Relaxed structures from a DFT study of Si substituting for Co at the coincidence interface of B20 CoSi(001) with N-terminated TiN(111)

They can include metastable forms and reference structures, such as a clean host or a free molecule. Learned potentials proposed many of the starting structures, and made any amorphous part.

A periodic cell (Co71N60Si73Ti45), relaxed in r2SCAN with the first 54 atoms held:
249
Lattice="8.7644 0 0 -4.3822 13.1466 0 0.7467 -0.1852 22.2947" pbc="T T T"
Ti 0.09 1.75 17.892
Ti 5.977 6.956 17.897
Ti 0.124 12.297 17.925
Ti 6.015 1.684 18.019
Ti 1.597 4.384 18.033
Ti 4.493 4.379 17.973
Ti 3.064 6.923 18.027
Ti 3.074 1.722 18.06
Ti 7.395 4.309 18.058
Ti 0.034 7.047 18.051
Ti 1.582 9.596 18.06
Ti 4.477 9.56 18.067
Ti -1.312 9.662 18.142
Ti -2.784 12.291 18.069
Ti 3.059 12.15 18.187
N 5.948 5.239 18.941
N 3.077 0.031 19.008
N 5.958 -0.015 18.958
N 1.532 2.603 18.969
N 4.574 2.638 19.04
N 7.462 2.602 19.043
N 3.011 5.203 19.038
N 0.084 5.272 19.012
N 8.906 0.105 19.114
N 4.559 7.703 19.064
N -1.406 7.953 19.092
N 0.186 10.664 19.104
N 1.567 7.877 19.211
N 3.033 10.432 19.178
N -2.846 10.471 19.238
Co 2.188 0.262 20.638
Si 5.327 7.133 20.629
Co -2.133 9.058 20.647
Co 2.132 9.245 20.639
Co 6.234 0.248 20.744
Si 5.294 2.733 20.652
Si 1.304 2.799 20.677
Si 0.887 11.247 20.675
Si -0.209 4.94 20.756
Co 2.172 4.979 20.778
Co 6.237 5.01 20.767
Si 1.281 7.085 20.806
Si -3.098 11.272 20.809
Si 8.546 0.301 20.894
Co 7.627 2.656 21.034
Co 3.392 11.308 21.538
Si 4.17 0.264 21.617
Si -0.113 9.065 21.648
Si 4.188 4.735 21.657
Co -0.956 6.961 21.7
Si 4.215 9.076 21.666
Co 3.294 2.582 21.787
Co 3.347 6.999 21.851
Co -1.056 11.274 21.852
Co 0.281 1.77 0.299
Co 4.831 1.877 0.504
Si 5.764 4.084 0.536
Si 1.235 4.108 0.638
Co 0.418 6.206 0.634
Co 4.82 10.545 0.622
Co 0.46 10.61 0.631
Si 1.323 12.823 0.607
Si -3.134 12.874 0.63
Co 4.827 6.248 0.673
Si 5.697 8.433 0.674
Si 1.287 8.494 0.718
Si 7.024 1.877 1.276
Si 2.688 1.851 1.481
Co -0.84 3.965 1.539
Co 3.59 4.005 1.544
Si -1.686 6.208 1.456
Si 2.67 10.672 1.46
Co 3.547 12.784 1.514
Si 2.692 6.244 1.556
Co -0.818 8.383 1.576
Co 3.571 8.414 1.597
Si -1.679 10.614 1.569
Co -0.819 12.785 1.552
Co 1.348 0.556 2.783
Co 5.746 0.561 2.759
Si 0.477 2.667 2.804
Si 4.898 2.674 2.8
Co 1.354 4.909 2.807
Co 5.757 4.905 2.783
Co 1.365 9.33 2.843
Co 5.745 9.31 2.847
Si 0.5 7.064 2.877
Si 4.897 7.062 2.871
Si 0.501 11.468 2.865
Si 4.874 11.459 2.851
Si 7.873 0.514 3.616
Si 3.512 0.493 3.67
Co 2.628 2.716 3.689
Co 7.013 2.719 3.682
Si -0.872 4.871 3.656
Si 3.515 4.867 3.665
Co -1.736 7.114 3.729
Co 2.636 7.121 3.74
Si -0.864 9.257 3.715
Si 3.504 9.278 3.702
Co -1.734 11.494 3.746
Co 2.644 11.507 3.699
Co 0.453 1.811 4.959
Co 4.845 1.806 4.972
Si 5.705 4.045 5.006
Si 1.319 4.054 5.014
Co 0.46 6.205 5.006
Co 4.835 6.197 4.988
Co 0.461 10.6 5.015
Co 4.838 10.598 5.019
Si -3.051 12.818 5.012
Si 1.316 12.807 5.039
Si 5.721 8.45 5.061
Si 1.328 8.453 5.08
Si 2.713 1.85 5.831
Si 7.069 1.862 5.815
Co 3.561 12.751 5.846
Co -0.821 4.008 5.875
Co 3.563 3.983 5.87
Si -1.667 6.259 5.852
Si 2.7 6.254 5.86
Co -0.794 8.411 5.949
Co 3.56 8.417 5.919
Si -1.645 10.632 5.915
Si 2.681 10.644 5.852
Co -0.798 12.745 5.934
Co 1.398 0.539 7.114
Co 5.781 4.898 7.125
Co 5.769 0.513 7.156
Si 4.892 2.65 7.222
Si 0.523 2.699 7.164
Co 1.39 4.919 7.158
Si 4.901 7.073 7.172
Co 5.793 9.313 7.19
Co 1.417 9.38 7.205
Si 4.912 11.47 7.218
Si 0.534 7.11 7.277
Si 0.536 11.456 7.474
Si 7.858 0.484 7.895
Si 3.498 4.809 8.009
Si -0.855 4.887 8.047
Si 3.583 0.48 8.074
Co 2.662 2.691 8.093
Co 7.056 2.764 8.061
Co -1.725 7.069 8.055
Co 2.643 7.112 8.092
Si 3.492 9.222 8.102
Si -0.766 9.219 8.191
Co -1.655 11.396 8.187
Co 2.495 11.675 8.687
Co 0.373 1.731 9.197
Co 4.818 6.12 9.171
Si 5.685 4.046 9.343
Co 0.52 6.16 9.327
Co 4.773 10.648 9.261
Si -2.911 12.888 9.25
Co 4.871 1.838 9.395
Si 1.354 4.046 9.381
Si 5.659 8.4 9.366
Co 0.343 10.44 9.996
Si 7.069 1.947 10.209
Si 2.751 6.026 10.223
Co 3.649 8.132 10.247
Si 1.265 12.924 10.214
Co -1.065 8.114 10.263
Si 1.249 8.146 10.298
Co -1.01 12.925 10.3
Si 3.856 12.853 10.33
Si 2.377 1.904 10.37
Co 3.606 3.863 10.405
Co -0.669 4.083 10.378
Si 6.786 5.992 10.399
Si 2.72 10.209 10.383
Si -1.99 10.384 10.386
N 7.366 2.637 11.814
N 3.022 5.248 11.826
N 1.607 2.45 11.922
N 4.464 2.703 11.901
N 0.048 5.165 11.947
N 5.942 -0.084 11.992
N 6.016 5.42 11.964
N 1.528 7.843 12.041
N 4.468 7.924 11.992
N -2.748 10.494 11.984
N 0.161 10.529 11.991
N 4.401 13.022 11.982
N 2.998 -0.009 12.069
N -1.352 7.881 12.092
N 3.003 10.529 12.059
Ti 4.484 0.974 12.895
Ti 0.126 3.477 12.895
Ti 3.017 3.51 12.986
Ti 5.92 3.562 12.968
Ti 1.507 6.084 13.015
Ti 4.515 6.199 12.985
Ti 3.05 8.731 13.004
Ti 0.088 8.824 12.975
Ti -1.307 11.436 13.003
Ti 1.552 0.825 13.085
Ti 7.391 0.857 13.096
Ti -1.318 6.166 13.126
Ti 5.953 8.742 13.053
Ti 1.549 11.4 13.118
Ti 4.517 11.358 13.078
N 5.924 1.76 14.238
N 4.48 4.407 14.239
N 0.094 1.721 14.28
N 3.038 1.744 14.277
N 1.555 4.338 14.254
N 7.418 4.347 14.266
N 0.129 6.993 14.34
N 3.008 6.995 14.29
N 5.945 7.022 14.317
N -1.341 9.64 14.345
N 4.484 9.626 14.329
N -2.816 12.229 14.33
N 3.039 12.247 14.33
N 0.109 12.252 14.347
N 1.561 9.619 14.362
Ti 7.409 2.638 15.448
Ti 3.026 -0.013 15.506
Ti 5.966 0.014 15.507
Ti 1.552 2.605 15.476
Ti 4.506 2.611 15.466
Ti 0.109 5.207 15.541
Ti 3.033 5.248 15.473
Ti 5.943 5.265 15.484
Ti -1.333 7.897 15.536
Ti 1.564 7.873 15.54
Ti 4.466 7.883 15.53
Ti 8.86 -0.058 15.566
Ti -2.804 10.497 15.575
Ti 0.097 10.485 15.567
Ti 3.04 10.501 15.586
N 1.588 0.857 16.734
N 4.493 0.903 16.713
N 7.415 0.862 16.702
N 0.101 3.501 16.696
N 3.024 3.494 16.699
N 5.959 3.493 16.68
N -1.328 6.125 16.711
N 1.558 6.124 16.738
N 4.474 6.101 16.707
N 3.027 8.726 16.8
N 0.106 8.779 16.796
N 5.961 8.771 16.765
N -1.361 11.386 16.769
N 1.602 11.382 16.754
N 4.494 11.361 16.821

A periodic cell (Co71N60Si73Ti45), relaxed in r2SCAN with the first 54 atoms held:
249
Lattice="8.7644 0 0 -4.3822 13.1466 0 0.7467 -0.1852 22.2947" pbc="T T T"
Ti 0.09 1.75 17.892
Ti 5.977 6.956 17.897
Ti 0.124 12.297 17.925
Ti 6.015 1.684 18.019
Ti 1.597 4.384 18.033
Ti 4.493 4.379 17.973
Ti 3.064 6.923 18.027
Ti 3.074 1.722 18.06
Ti 7.395 4.309 18.058
Ti 0.034 7.047 18.051
Ti 1.582 9.596 18.06
Ti 4.477 9.56 18.067
Ti -1.312 9.662 18.142
Ti -2.784 12.291 18.069
Ti 3.059 12.15 18.187
N 5.948 5.239 18.941
N 3.077 0.031 19.008
N 5.958 -0.015 18.958
N 1.532 2.603 18.969
N 4.574 2.638 19.04
N 7.462 2.602 19.043
N 3.011 5.203 19.038
N 0.084 5.272 19.012
N 8.906 0.105 19.114
N 4.559 7.703 19.064
N -1.406 7.953 19.092
N 0.186 10.664 19.104
N 1.567 7.877 19.211
N 3.033 10.432 19.178
N -2.846 10.471 19.238
Co 2.188 0.262 20.638
Si 5.327 7.133 20.629
Co -2.133 9.058 20.647
Co 2.132 9.245 20.639
Co 6.234 0.248 20.744
Si 5.294 2.733 20.652
Si 1.304 2.799 20.677
Si 0.887 11.247 20.675
Si -0.209 4.94 20.756
Co 2.172 4.979 20.778
Co 6.237 5.01 20.767
Si 1.281 7.085 20.806
Si -3.098 11.272 20.809
Si 8.546 0.301 20.894
Co 7.627 2.656 21.034
Co 3.392 11.308 21.538
Si 4.17 0.264 21.617
Si -0.113 9.065 21.648
Si 4.188 4.735 21.657
Co -0.956 6.961 21.7
Si 4.215 9.076 21.666
Co 3.294 2.582 21.787
Co 3.347 6.999 21.851
Co -1.056 11.274 21.852
Co 0.271 1.773 0.298
Co 4.814 1.88 0.499
Si 5.745 4.089 0.529
Si 1.223 4.112 0.625
Co 0.4 6.211 0.624
Co 0.444 10.615 0.633
Co 4.804 10.553 0.623
Si 1.305 12.822 0.603
Si -3.152 12.872 0.625
Co 4.81 6.258 0.667
Si 5.684 8.441 0.669
Si 1.276 8.5 0.712
Si 7.004 1.88 1.267
Si 2.662 1.851 1.474
Co -0.863 3.976 1.514
Co 3.569 4.014 1.532
Si -1.706 6.221 1.452
Si 2.649 10.68 1.463
Co -0.842 12.788 1.546
Co 3.522 12.788 1.508
Si 2.672 6.254 1.55
Co -0.838 8.398 1.569
Co 3.549 8.429 1.591
Si -1.704 10.623 1.571
Co 5.714 0.566 2.748
Co 1.309 0.557 2.772
Si 0.438 2.669 2.774
Si 4.867 2.681 2.781
Co 1.317 4.923 2.781
Co 5.723 4.919 2.762
Co 1.328 9.346 2.836
Co 5.705 9.325 2.84
Si 0.466 7.079 2.861
Si 4.863 7.076 2.862
Si 0.467 11.478 2.868
Si 4.835 11.469 2.857
Si 7.828 0.512 3.62
Si -0.911 4.885 3.626
Si 3.478 4.885 3.64
Si 3.465 0.498 3.655
Co 2.58 2.73 3.657
Co 6.976 2.728 3.659
Co -1.777 7.135 3.712
Co 2.595 7.146 3.72
Si -0.908 9.275 3.707
Si 3.461 9.299 3.702
Co -1.782 11.512 3.748
Co 2.605 11.52 3.715
Co 0.394 1.82 4.922
Co 4.791 1.82 4.926
Si 1.269 4.076 4.972
Si 5.658 4.052 4.976
Co 0.4 6.232 4.978
Co 4.787 6.218 4.971
Co 0.395 10.621 5.015
Co 4.773 10.619 5.027
Si -3.123 12.828 5.026
Si 1.264 12.823 5.031
Si 1.273 8.479 5.064
Si 5.666 8.471 5.051
Si 2.64 1.854 5.777
Si 7.024 1.874 5.811
Co -0.879 4.039 5.831
Co 3.514 4.01 5.813
Si -1.723 6.283 5.83
Si 2.646 6.292 5.83
Co -0.861 8.438 5.938
Co 3.501 8.44 5.916
Si -1.714 10.666 5.926
Si 2.62 10.684 5.902
Co -0.864 12.763 5.928
Co 3.497 12.774 5.908
Co 1.325 0.557 7.126
Co 5.69 0.562 7.109
Si 0.448 2.721 7.074
Co 5.728 4.917 7.085
Co 1.319 4.979 7.088
Si 4.806 2.636 7.19
Si 4.84 7.094 7.155
Co 5.747 9.334 7.178
Co 1.311 9.393 7.184
Si 0.467 7.144 7.262
Si 4.848 11.501 7.253
Si 0.406 11.487 7.456
Co 2.562 2.73 7.915
Si 3.442 4.86 7.911
Co 6.982 2.797 8.036
Si -0.904 4.913 8.008
Co -1.791 7.093 8.029
Si 7.746 0.477 8.065
Si 3.511 0.595 8.057
Co 2.569 7.151 8.089
Si 3.391 9.24 8.091
Si -0.843 9.259 8.183
Co -1.773 11.476 8.272
Co 2.439 11.573 8.426
Co 0.357 1.895 9.097
Co 4.767 6.136 9.147
Co 4.722 10.561 9.241
Si 1.295 4.109 9.284
Si 5.676 4.076 9.315
Co 0.443 6.202 9.307
Si 5.586 8.374 9.356
Si -3.101 12.967 9.39
Co 3.514 3.898 9.964
Co 0.3 10.461 10.024
Si 7.158 1.888 10.23
Si 2.719 6.003 10.236
Co -1.108 8.112 10.245
Co 3.432 0.047 10.252
Si 2.174 2.034 10.343
Co -0.71 4.08 10.35
Co 3.592 8.135 10.279
Si 1.213 8.187 10.255
Si 1.266 12.667 10.273
Co 3.646 12.907 10.342
Si 4.653 1.974 10.393
Si 6.748 5.995 10.393
Si -2.049 10.311 10.36
Si 2.761 10.346 10.369
N 7.395 2.648 11.839
N 0.052 5.168 11.942
N 3.016 5.253 11.865
N 8.914 -0.062 12.005
N 1.651 2.485 11.974
N 4.592 2.545 12.048
N 6.026 5.397 11.972
N 1.56 7.848 11.992
N 4.473 7.919 11.989
N -2.732 10.487 11.972
N 0.16 10.504 12.01
N 1.604 12.985 12.013
N 3.053 -0.06 12.095
N -1.346 7.871 12.084
N 2.994 10.498 12.08
Ti 0.152 3.502 12.904
Ti 7.455 0.833 12.962
Ti 3.058 3.515 12.981
Ti 1.525 6.083 13.005
Ti 4.522 6.177 12.954
Ti 3.058 8.72 13.027
Ti 0.101 8.794 12.975
Ti -1.295 11.389 13.025
Ti 4.528 11.398 12.986
Ti 1.587 0.799 13.09
Ti 4.499 0.817 13.06
Ti 5.981 3.541 13.058
Ti -1.311 6.169 13.122
Ti 5.953 8.73 13.057
Ti 1.565 11.344 13.168
N 1.584 4.331 14.243
N 4.505 4.388 14.242
N 0.117 1.71 14.288
N 3.066 1.731 14.311
N 5.991 1.727 14.287
N 7.453 4.344 14.278
N 0.14 6.993 14.332
N 3.02 6.989 14.293
N 5.95 7.015 14.314
N -1.331 9.629 14.347
N 4.5 9.626 14.329
N -2.803 12.215 14.333
N 3.069 12.238 14.323
N 1.574 9.598 14.373
N 0.127 12.236 14.368
Ti 3.041 -0.022 15.531
Ti 6.008 0.007 15.519
Ti 1.597 2.598 15.487
Ti 4.52 2.606 15.503
Ti 7.437 2.622 15.466
Ti 0.125 5.202 15.533
Ti 3.057 5.239 15.461
Ti 5.957 5.261 15.485
Ti -1.319 7.899 15.54
Ti 1.573 7.872 15.548
Ti 4.48 7.863 15.539
Ti 8.877 -0.071 15.565
Ti -2.799 10.488 15.569
Ti 0.113 10.492 15.572
Ti 3.068 10.476 15.594
N 1.595 0.854 16.739
N 4.511 0.895 16.721
N 7.434 0.854 16.709
N 0.119 3.495 16.693
N 3.039 3.486 16.707
N 5.978 3.487 16.686
N -1.316 6.124 16.713
N 1.568 6.12 16.739
N 4.483 6.098 16.71
N 3.037 8.718 16.802
N 0.112 8.773 16.8
N 5.967 8.765 16.763
N -1.357 11.374 16.776
N 1.617 11.374 16.759
N 4.504 11.355 16.822

A periodic cell (Co71N60Si73Ti45), relaxed in r2SCAN with the first 54 atoms held:
249
Lattice="8.7644 0 0 -4.3822 13.1466 0 0.7467 -0.1852 22.2947" pbc="T T T"
Ti 0.09 1.75 17.892
Ti 5.977 6.956 17.897
Ti 0.124 12.297 17.925
Ti 6.015 1.684 18.019
Ti 1.597 4.384 18.033
Ti 4.493 4.379 17.973
Ti 3.064 6.923 18.027
Ti 3.074 1.722 18.06
Ti 7.395 4.309 18.058
Ti 0.034 7.047 18.051
Ti 1.582 9.596 18.06
Ti 4.477 9.56 18.067
Ti -1.312 9.662 18.142
Ti -2.784 12.291 18.069
Ti 3.059 12.15 18.187
N 5.948 5.239 18.941
N 3.077 0.031 19.008
N 5.958 -0.015 18.958
N 1.532 2.603 18.969
N 4.574 2.638 19.04
N 7.462 2.602 19.043
N 3.011 5.203 19.038
N 0.084 5.272 19.012
N 8.906 0.105 19.114
N 4.559 7.703 19.064
N -1.406 7.953 19.092
N 0.186 10.664 19.104
N 1.567 7.877 19.211
N 3.033 10.432 19.178
N -2.846 10.471 19.238
Co 2.188 0.262 20.638
Si 5.327 7.133 20.629
Co -2.133 9.058 20.647
Co 2.132 9.245 20.639
Co 6.234 0.248 20.744
Si 5.294 2.733 20.652
Si 1.304 2.799 20.677
Si 0.887 11.247 20.675
Si -0.209 4.94 20.756
Co 2.172 4.979 20.778
Co 6.237 5.01 20.767
Si 1.281 7.085 20.806
Si -3.098 11.272 20.809
Si 8.546 0.301 20.894
Co 7.627 2.656 21.034
Co 3.392 11.308 21.538
Si 4.17 0.264 21.617
Si -0.113 9.065 21.648
Si 4.188 4.735 21.657
Co -0.956 6.961 21.7
Si 4.215 9.076 21.666
Co 3.294 2.582 21.787
Co 3.347 6.999 21.851
Co -1.056 11.274 21.852
Co 0.273 1.769 0.299
Co 4.818 1.876 0.506
Si 5.75 4.081 0.536
Si 1.225 4.104 0.636
Co 0.406 6.202 0.629
Co 4.809 10.546 0.622
Co 0.448 10.609 0.633
Si 1.31 12.82 0.606
Si -3.147 12.871 0.628
Co 4.814 6.247 0.673
Si 5.686 8.43 0.67
Si 1.277 8.492 0.714
Si 7.01 1.873 1.276
Si 2.669 1.847 1.48
Co -0.856 3.962 1.533
Co 3.575 4.002 1.542
Si -1.702 6.204 1.455
Si 2.654 10.67 1.464
Co -0.835 12.782 1.55
Co 3.53 12.781 1.515
Si 2.675 6.239 1.554
Co -0.834 8.38 1.571
Co 3.554 8.412 1.592
Si -1.698 10.61 1.568
Co 1.321 0.551 2.78
Co 5.724 0.557 2.755
Si 0.451 2.659 2.8
Si 4.875 2.669 2.799
Co 1.329 4.905 2.801
Co 5.732 4.902 2.781
Co 1.334 9.326 2.838
Co 5.715 9.303 2.838
Si 0.471 7.056 2.872
Si 4.868 7.055 2.87
Si 0.476 11.465 2.864
Si 4.844 11.456 2.851
Si 7.845 0.503 3.627
Si 3.48 0.489 3.664
Co 2.599 2.712 3.685
Co 6.988 2.713 3.683
Si -0.899 4.861 3.652
Si 3.487 4.859 3.662
Co -1.767 7.103 3.724
Co 2.605 7.113 3.733
Si -0.903 9.25 3.706
Si 3.465 9.271 3.696
Co -1.772 11.494 3.739
Co 2.611 11.501 3.715
Co 0.422 1.807 4.957
Co 4.807 1.805 4.962
Si 1.288 4.047 5.007
Si 5.67 4.032 5.002
Co 0.421 6.197 5
Co 4.792 6.19 4.991
Si 5.672 8.433 5.049
Co 0.412 10.594 5.007
Co 4.787 10.584 5.002
Si -3.098 12.814 5.023
Si 1.28 12.811 5.034
Si 1.273 8.443 5.059
Si 2.677 1.839 5.83
Si 7.039 1.856 5.83
Si -1.71 6.243 5.846
Co -0.854 3.999 5.871
Co 3.528 3.978 5.865
Si 2.65 6.246 5.855
Co -0.856 8.395 5.929
Co 3.502 8.38 5.909
Si -1.706 10.624 5.889
Si 2.639 10.64 5.882
Co -0.848 12.745 5.919
Co 3.52 12.776 5.872
Co 1.37 0.53 7.136
Co 5.723 0.527 7.139
Si 0.498 2.692 7.133
Co 5.733 4.884 7.113
Si 4.849 2.63 7.236
Co 1.365 4.927 7.15
Si 4.835 7.061 7.187
Co 1.285 9.329 7.177
Co 5.739 9.308 7.166
Si 4.844 11.468 7.199
Si 0.479 7.095 7.28
Si 0.438 11.441 7.376
Si 7.823 0.476 8.019
Si 3.481 4.814 7.993
Si -0.891 4.863 8.036
Co -1.757 7.032 8.043
Si 3.362 9.225 8.028
Si 3.519 0.461 8.095
Co 2.648 2.699 8.069
Co 6.999 2.76 8.078
Co 2.574 11.513 8.134
Co 2.547 7.174 8.236
Si -0.864 9.228 8.179
Co -1.782 11.418 8.163
Co 0.417 1.859 9.151
Co 4.776 6.134 9.19
Co 4.691 10.441 9.236
Si 5.656 4.032 9.349
Co 0.442 6.134 9.342
Si 5.582 8.305 9.291
Co 4.823 1.792 9.442
Si 1.316 4.029 9.363
Si -3.096 12.894 9.37
Co 0.419 10.471 9.997
Si 7.128 1.837 10.184
Si 2.679 5.962 10.184
Si 1.169 8.192 10.205
Co 3.64 12.87 10.221
Si 2.37 1.86 10.335
Co -1.128 8.133 10.253
Si -1.935 10.497 10.307
Si 2.652 10.814 10.283
Co -1.058 12.811 10.27
Si 1.259 12.911 10.289
Co 3.596 3.856 10.389
Co -0.701 4.045 10.381
Si 6.782 5.987 10.383
Si 4.562 9.596 11.234
N 7.37 2.635 11.778
N 3.059 5.296 11.793
N 1.641 2.46 11.901
N 4.482 2.704 11.876
N 0.05 5.174 11.922
N 1.62 7.905 11.916
N 6.013 5.453 11.951
N 4.518 8.063 12.026
N -2.805 10.424 11.957
N 3.123 10.395 11.976
N 0.191 10.51 11.986
N 4.469 13.037 12.012
N 3.023 -0.02 12.071
N -1.354 7.907 12.092
N 1.533 13.034 12.058
Ti 7.442 0.859 12.916
Ti 4.489 0.981 12.914
Ti 0.151 3.479 12.875
Ti 3.035 3.517 12.978
Ti 5.922 3.574 12.954
Ti 1.52 6.088 12.97
Ti 4.53 6.239 12.964
Ti 0.107 8.791 12.956
Ti -1.289 11.428 12.979
Ti 1.569 0.838 13.079
Ti -1.296 6.159 13.111
Ti 2.973 8.686 13.196
Ti 1.558 11.363 13.16
Ti 4.513 11.499 13.186
Ti 6.044 8.701 13.254
N 5.954 1.768 14.22
N 1.565 4.348 14.227
N 4.497 4.412 14.22
N 7.431 4.354 14.248
N 0.096 1.731 14.262
N 3.057 1.758 14.27
N 0.152 6.998 14.313
N 3.023 6.979 14.285
N 5.961 7.001 14.343
N -2.789 12.24 14.344
N 0.119 12.242 14.328
N 3.042 12.262 14.336
N 1.572 9.617 14.365
N -1.307 9.659 14.357
N 4.498 9.651 14.384
Ti 7.413 2.648 15.431
Ti 3.041 5.271 15.441
Ti 3.039 -0.011 15.494
Ti 5.994 0.021 15.484
Ti 1.582 2.627 15.475
Ti 4.502 2.619 15.478
Ti 0.125 5.207 15.521
Ti 5.961 5.281 15.467
Ti -1.302 7.891 15.549
Ti 8.864 -0.036 15.566
Ti 1.573 7.868 15.551
Ti 4.478 7.881 15.564
Ti -2.796 10.505 15.598
Ti 0.12 10.465 15.558
Ti 3.065 10.491 15.622
N 1.599 0.869 16.729
N 4.506 0.91 16.703
N 7.416 0.876 16.698
N 0.106 3.5 16.683
N 3.032 3.496 16.695
N 5.967 3.498 16.668
N -1.318 6.117 16.714
N 1.562 6.115 16.739
N 4.48 6.096 16.71
N 3.032 8.719 16.814
N 0.115 8.776 16.813
N 5.974 8.771 16.775
N -1.348 11.391 16.77
N 1.611 11.391 16.756
N 4.505 11.371 16.831
